Relaxed crystal structures

Ba3YWAs5 (P-62m), relaxed in r2SCAN:
{"group": "P-62m", "cell": {"a": 7.358, "c": 12.697}, "sites": [["Ba", "6i", 0.3392, 0, 0.3177], ["Y", "2c", "1/3", "2/3", 0], ["W", "2e", 0, 0, 0.0914], ["As", "1b", 0, 0, 0.5], ["As", "3g", 0.672, 0, 0.5], ["As", "6i", 0.6724, 0, 0.1392]]}

Ba3YWAs5 (P-1), relaxed in r2SCAN:
{"group": "P-1", "cell": {"a": 7.603, "b": 8.684, "c": 10.086, "alpha": 94.9, "beta": 98.19, "gamma": 72.59}, "sites": [["Y", "1a", 0, 0, 0], ["Y", "1c", 0, 0.5, 0], ["W", "2i", 0.1312, 0.2544, 0.2783], ["As", "2i", 0.2595, 0.1854, 0.0655], ["As", "2i", 0.7336, 0.3032, 0.8923], ["As", "2i", 0.9677, 0.0631, 0.2959], ["As", "2i", 0.9101, 0.5135, 0.2722], ["As", "2i", 0.3825, 0.2626, 0.4446], ["Ba", "2i", 0.1871, 0.6994, 0.4247], ["Ba", "2i", 0.5711, 0.8826, 0.2425], ["Ba", "2i", 0.5747, 0.3597, 0.1756]]}

Ba3YWAs5 (P-1), relaxed in r2SCAN:
{"group": "P-1", "cell": {"a": 7.735, "b": 8.629, "c": 10.432, "alpha": 72.42, "beta": 93.55, "gamma": 73.75}, "sites": [["Y", "2i", 0.0002, 0.2725, -0.0097], ["W", "2i", 0.1292, 0.8765, 0.2856], ["As", "2i", 0.2557, 0.9064, 0.08], ["As", "2i", 0.2744, 0.4021, 0.0798], ["As", "2i", 0.9178, 0.1446, 0.2626], ["As", "2i", 0.9488, 0.6853, 0.2957], ["As", "2i", 0.3726, 0.8058, 0.4643], ["Ba", "2i", 0.1896, 0.275, 0.4085], ["Ba", "2i", 0.5688, 0.0299, 0.203], ["Ba", "2i", 0.586, 0.5226, 0.221]]}

Ba3YWAs5 (C2/c), relaxed in r2SCAN:
{"group": "C2/c", "cell": {"a": 22.842, "b": 8.607, "c": 14.886, "beta": 120.51}, "sites": [["Y", "4e", 0, 0.1456, 0.25], ["Y", "4e", 0, 0.6091, 0.25], ["W", "8f", 0.1417, 0.8702, 0.3258], ["As", "8f", 0.0387, 0.8745, 0.1602], ["As", "8f", 0.0413, 0.3759, 0.1537], ["As", "8f", 0.1451, 0.103, 0.4202], ["As", "8f", 0.134, 0.6618, 0.423], ["As", "8f", 0.2303, 0.824, 0.2903], ["Ba", "8f", 0.2016, 0.411, 0.3524], ["Ba", "8f", 0.1101, 0.118, 0.0765], ["Ba", "8f", 0.1051, 0.6233, 0.0595]]}

Ba3WAs4 (P-421c), relaxed in r2SCAN:
{"group": "P-42_1c", "cell": {"a": 7.942, "c": 8.24}, "sites": [["Ba", "4d", 0, 0.5, 0.4107], ["Ba", "2a", 0, 0, 0], ["W", "2b", 0, 0, 0.5], ["As", "8e", 0.2984, 0.3559, 0.1651]]}

Ba3YWAs5 (P-1), relaxed in r2SCAN:
{"group": "P-1", "cell": {"a": 7.606, "b": 9.319, "c": 9.699, "alpha": 96.41, "beta": 97.43, "gamma": 72.64}, "sites": [["Ba", "1a", 0, 0, 0], ["Ba", "1c", 0, 0.5, 0], ["W", "2i", 0.2008, 0.2462, 0.2931], ["As", "2i", 0.3142, 0.1793, 0.0668], ["As", "2i", 0.6793, 0.3269, 0.8911], ["As", "2i", 1.1555, 0.04, 0.3875], ["As", "2i", 0.9049, 0.4416, 0.2908], ["As", "2i", 0.4394, 0.327, 0.4289], ["Ba", "2i", 0.1565, 0.6859, 0.4244], ["Ba", "2i", 0.5746, 0.8669, 0.2841], ["Y", "2i", 0.5506, 0.3858, 0.1598]]}

Ba3YWAs5 (P21/c), relaxed in r2SCAN:
{"group": "P2_1/n", "cell": {"a": 7.739, "b": 20.059, "c": 8.738, "beta": 106.95}, "sites": [["Y", "4e", 0.0003, 0.9929, 0.7285], ["W", "4e", 0.0517, 0.1369, -0.0045], ["As", "4e", 0.2328, 0.0389, 0.0589], ["As", "4e", 0.2601, 0.0405, 0.5691], ["As", "4e", 0.8461, 0.1245, 0.736], ["As", "4e", 0.8859, 0.1489, 0.1905], ["As", "4e", 0.2466, 0.2242, -0.0189], ["Ba", "4e", 0.122, 0.1988, 0.5738], ["Ba", "4e", 0.5267, 0.0966, 0.8962], ["Ba", "4e", 0.546, 0.1073, 0.3833]]}

Ba3YWAs5 (P-1), relaxed in r2SCAN:
{"group": "P-1", "cell": {"a": 10.165, "b": 8.609, "c": 15.854, "alpha": 74.25, "beta": 75.5, "gamma": 80.85}, "sites": [["Y", "2i", 0.2021, 0.3423, 0.69], ["Y", "2i", 0.197, 0.8512, 0.6838], ["W", "2i", 0.3407, 0.9783, 0.8355], ["W", "2i", 0.0872, 0.3852, 0.2309], ["As", "2i", 0.1029, 0.038, 0.8337], ["As", "2i", 0.1198, 0.5488, 0.8234], ["As", "2i", 0.2725, 0.1498, 0.5586], ["As", "2i", 0.2997, 0.6303, 0.5645], ["As", "2i", 0.453, 0.224, 0.765], ["As", "2i", 0.446, 0.7945, 0.745], ["As", "2i", 0.3756, 0.8377, 0.9787], ["As", "2i", 0.0934, 0.1129, 0.3262], ["As", "2i", 0.0946, 0.5727, 0.3165], ["As", "2i", 0.2603, 0.4019, 0.0999], ["Ba", "2i", 0.4334, 0.4697, 0.8966], ["Ba", "2i", 0.2893, 0.9995, 0.1519], ["Ba", "2i", -0.0511, 0.2739, -0.0135], ["Ba", "2i", 0.3957, 0.448, 0.3951], ["Ba", "2i", 0.404, 0.9379, 0.4116], ["Ba", "2i", 0.0176, 0.7485, 0.4909]]}

Ba3YWAs5 (P-1), relaxed in r2SCAN:
{"group": "P-1", "cell": {"a": 10.187, "b": 8.59, "c": 15.308, "alpha": 90.01, "beta": 77.73, "gamma": 80.83}, "sites": [["Y", "2i", 0.2022, 0.1883, 0.6892], ["Y", "2i", 0.1971, 0.6919, 0.6846], ["W", "2i", 0.3403, 0.8973, 0.8352], ["W", "2i", 0.0876, 0.5025, 0.2303], ["As", "2i", 0.1034, 0.9555, 0.8331], ["As", "2i", 0.1188, 0.4587, 0.8241], ["As", "2i", 0.2779, 0.9216, 0.559], ["As", "2i", 0.2964, 0.4201, 0.5642], ["As", "2i", 0.4518, 0.108, 0.764], ["As", "2i", 0.4454, 0.6665, 0.7463], ["As", "2i", 0.3754, 0.8298, 0.9782], ["As", "2i", 0.0949, 0.2724, 0.3219], ["As", "2i", 0.0932, 0.7319, 0.318], ["As", "2i", 0.2613, 0.4567, 0.1003], ["Ba", "2i", 0.4321, 0.4172, 0.8973], ["Ba", "2i", 0.2955, 0.0788, 0.1499], ["Ba", "2i", 0.9479, 0.2656, 0.9867], ["Ba", "2i", 0.3977, 0.6433, 0.3956], ["Ba", "2i", 0.4019, 0.1475, 0.4105], ["Ba", "1b", 0, 0, 0.5], ["Ba", "1g", 0, 0.5, 0.5]]}

Ba3YWAs5 (P-1), relaxed in r2SCAN:
{"group": "P-1", "cell": {"a": 10.217, "b": 10.191, "c": 12.258, "alpha": 91.66, "beta": 100.49, "gamma": 92.93}, "sites": [["Ba", "2i", 0.0507, 0.2851, 0.0717], ["Ba", "2i", 0.047, 0.8468, 0.6199], ["Ba", "2i", 0.2645, 0.5275, 0.4395], ["Ba", "2i", 0.2747, 0.0328, 0.9287], ["Ba", "2i", 0.3717, 0.6539, 0.0958], ["Ba", "2i", 0.4109, 0.1622, 0.5764], ["Y", "2i", 0.2278, 0.4437, 0.7876], ["Y", "2i", 0.4901, 0.2843, 0.2067], ["W", "2i", 0.0721, 0.7888, 0.2797], ["W", "2i", 0.2661, 0.0077, 0.2672], ["As", "2i", 0.0584, 0.3589, 0.5785], ["As", "2i", 0.0561, 0.9626, 0.1407], ["As", "2i", 0.0712, 0.5911, 0.1741], ["As", "2i", 0.1467, 0.1675, 0.6765], ["As", "2i", 0.2383, 0.7217, 0.831], ["As", "2i", 0.2622, 0.2329, 0.3222], ["As", "2i", 0.2661, 0.8643, 0.4265], ["As", "2i", 0.3427, 0.3421, 0.9994], ["As", "2i", 0.4588, 0.4657, 0.6788], ["As", "2i", 0.457, 0.9874, 0.1844]]}

Ba3LaWAs5 (P-1), relaxed in r2SCAN:
{"group": "P-1", "cell": {"a": 10.355, "b": 10.389, "c": 12.342, "alpha": 91.54, "beta": 100.81, "gamma": 91.61}, "sites": [["Ba", "2i", 0.0532, 0.2821, 0.0727], ["Ba", "2i", 0.0466, 0.8557, 0.6208], ["Ba", "2i", 0.262, 0.5209, 0.4349], ["Ba", "2i", 0.2756, 0.0366, 0.928], ["Ba", "2i", 0.3727, 0.6532, 0.0967], ["Ba", "2i", 0.4087, 0.161, 0.5781], ["La", "2i", 0.2194, 0.4475, 0.7855], ["La", "2i", 0.4957, 0.2771, 0.2172], ["W", "2i", 0.0758, 0.7868, 0.2817], ["W", "2i", 0.2627, -0.0012, 0.2681], ["As", "2i", 0.0469, 0.3518, 0.571], ["As", "2i", 0.0548, 0.9586, 0.1429], ["As", "2i", 0.0792, 0.595, 0.1734], ["As", "2i", 0.14, 0.1668, 0.6726], ["As", "2i", 0.2303, 0.7334, 0.8337], ["As", "2i", 0.2557, 0.2196, 0.3252], ["As", "2i", 0.2692, 0.8567, 0.4265], ["As", "2i", 0.3438, 0.3399, 1.0027], ["As", "2i", 0.4571, 0.4613, 0.6725], ["As", "2i", 0.4503, 0.9759, 0.1842]]}

Ba3LaWAs5 (P-1), relaxed in r2SCAN:
{"group": "P-1", "cell": {"a": 7.79, "b": 8.92, "c": 10.59, "alpha": 71.43, "beta": 92.32, "gamma": 72.52}, "sites": [["La", "2i", -0.0026, 0.2723, -0.0126], ["W", "2i", 0.1393, 0.8714, 0.295], ["As", "2i", 0.2643, 0.9018, 0.0892], ["As", "2i", 0.2872, 0.3921, 0.082], ["As", "2i", 0.9192, 0.1319, 0.2714], ["As", "2i", 0.9727, 0.6788, 0.3119], ["As", "2i", 0.3831, 0.8086, 0.4663], ["Ba", "2i", 0.1898, 0.2625, 0.4075], ["Ba", "2i", 0.579, 0.02, 0.2025], ["Ba", "2i", 0.5822, 0.512, 0.2253]]}

Ba3YWAs5 (P-1), relaxed in HSE06:
{"group": "P-1", "cell": {"a": 7.717, "b": 8.625, "c": 10.418, "alpha": 72.5, "beta": 93.6, "gamma": 73.69}, "sites": [["Y", "2i", 0.0007, 0.2726, -0.0102], ["W", "2i", 0.1286, 0.8782, 0.2847], ["As", "2i", 0.2551, 0.907, 0.0794], ["As", "2i", 0.2749, 0.4018, 0.08], ["As", "2i", 0.9164, 0.1456, 0.2617], ["As", "2i", 0.9493, 0.6861, 0.2963], ["As", "2i", 0.3706, 0.8079, 0.4638], ["Ba", "2i", 0.1894, 0.2754, 0.4073], ["Ba", "2i", 0.5685, 0.0293, 0.2024], ["Ba", "2i", 0.5849, 0.5232, 0.2195]]}

Ba3YWAs5 (P-1), relaxed in HSE06:
{"group": "P-1", "cell": {"a": 10.202, "b": 10.171, "c": 12.246, "alpha": 91.57, "beta": 100.48, "gamma": 93.1}, "sites": [["Ba", "2i", 0.0501, 0.2847, 0.0714], ["Ba", "2i", 0.0468, 0.847, 0.6203], ["Ba", "2i", 0.2647, 0.5276, 0.4397], ["Ba", "2i", 0.2759, 0.0326, 0.9289], ["Ba", "2i", 0.3723, 0.6528, 0.0954], ["Ba", "2i", 0.4112, 0.1627, 0.5769], ["Y", "2i", 0.2278, 0.4434, 0.7874], ["Y", "2i", 0.4898, 0.2844, 0.2064], ["W", "2i", 0.0717, 0.7882, 0.2797], ["W", "2i", 0.265, 0.0079, 0.2671], ["As", "2i", 0.0581, 0.3579, 0.5787], ["As", "2i", 0.0537, 0.9637, 0.1421], ["As", "2i", 0.0712, 0.5913, 0.1742], ["As", "2i", 0.1476, 0.1678, 0.6775], ["As", "2i", 0.2386, 0.722, 0.8312], ["As", "2i", 0.2621, 0.2328, 0.3226], ["As", "2i", 0.2658, 0.8641, 0.426], ["As", "2i", 0.342, 0.342, 0.9994], ["As", "2i", 0.4591, 0.4658, 0.6783], ["As", "2i", 0.4556, 0.9875, 0.1842]]}
